Relaxed crystal structures

LiBS2O8 (Pc), relaxed in r2SCAN:
{"group": "Pc", "cell": {"a": 7.663, "b": 9.4, "c": 8.487, "beta": 92.73}, "sites": [["Li", "2a", 0, 0.1244, 0], ["Li", "2a", 0.4853, 0.332, 0.8343], ["B", "2a", 0.4964, 0.1468, 0.3626], ["B", "2a", 0.9815, 0.3983, 0.4843], ["S", "2a", 0.3359, 0.3769, 0.4791], ["S", "2a", 0.4093, 0.0578, 0.0634], ["S", "2a", 0.8484, 0.1615, 0.3448], ["S", "2a", 0.8828, 0.3885, 0.7867], ["O", "2a", 0.1541, 0.4286, 0.4249], ["O", "2a", 0.2269, 0.0335, 0.0271], ["O", "2a", 0.3373, 0.3237, 0.6378], ["O", "2a", 0.3568, 0.2533, 0.3621], ["O", "2a", 0.4473, 0.0417, 0.241], ["O", "2a", 0.4559, 0.4886, 0.4469], ["O", "2a", 0.4813, 0.1879, 0.0063], ["O", "2a", 0.5165, 0.0703, 0.5121], ["O", "2a", 0.661, 0.2199, 0.3352], ["O", "2a", 0.7125, 0.3373, 0.7377], ["O", "2a", 0.8504, 0.0152, 0.392], ["O", "2a", 0.8542, 0.4768, 0.3838], ["O", "2a", 0.9265, 0.1969, 0.1999], ["O", "2a", 0.9375, 0.2461, 0.4812], ["O", "2a", 0.9782, 0.449, 0.647], ["O", "2a", 0.9971, 0.2914, 0.8713]]}

LiBF4 (Cmcm), relaxed in r2SCAN:
{"group": "Cmcm", "cell": {"a": 5.115, "b": 7.595, "c": 6.184}, "sites": [["Li", "4a", 0, 0, 0], ["B", "4c", 0, 0.3524, 0.25], ["F", "8f", 0, 0.2488, 0.0653], ["F", "8g", 0.2256, 0.4609, 0.25]]}

LiBC4N4 (P-43m), relaxed in r2SCAN:
{"group": "P-43m", "cell": {"a": 5.49}, "sites": [["B", "1a", 0, 0, 0], ["Li", "1b", 0.5, 0.5, 0.5], ["C", "4e", 0.1666, 0.1666, 0.1666], ["N", "4e", 0.2876, 0.2876, 0.2876]]}

LiBF4 (I41/amd), relaxed in r2SCAN:
{"group": "I4_1/amd", "origin": 2, "cell": {"a": 6.393, "c": 5.591}, "sites": [["Li", "4a", 0, 0.75, 0.125], ["B", "4b", 0, 0.25, 0.375], ["F", "16h", 0, 0.0739, 0.2253]]}

LiBF4 (I41/a), relaxed in r2SCAN:
{"group": "I4_1/a", "origin": 2, "cell": {"a": 4.118, "c": 15.197}, "sites": [["B", "4a", 0, 0.25, 0.125], ["Li", "4b", 0, 0.25, 0.625], ["F", "16f", 0.1897, 0.0418, 0.1769]]}

LiBF4 (Cmcm), relaxed in r2SCAN:
{"group": "Cmcm", "cell": {"a": 6.183, "b": 6.783, "c": 5.876}, "sites": [["Li", "4c", 0, 0.586, 0.25], ["B", "4c", 0, 0.1765, 0.25], ["F", "8f", 0, 0.3021, 0.058], ["F", "8g", 0.184, 1.0595, 0.25]]}

BeF2 (P3121), relaxed in r2SCAN:
{"group": "P3_121", "cell": {"a": 4.682, "c": 5.138}, "sites": [["Be", "3a", 0.4632, 0, "1/3"], ["F", "6c", 0.4127, 0.2785, 0.2225]]}

Li2(BF4)F (I41/amd), relaxed in r2SCAN:
{"group": "I4_1/amd", "origin": 2, "cell": {"a": 5.171, "c": 11.838}, "sites": [["Li", "8c", 0, 0, 0], ["B", "4b", 0, 0.25, 0.375], ["F", "4a", 0, 0.75, 0.125], ["F", "16h", 0, 0.0275, 0.3079]]}
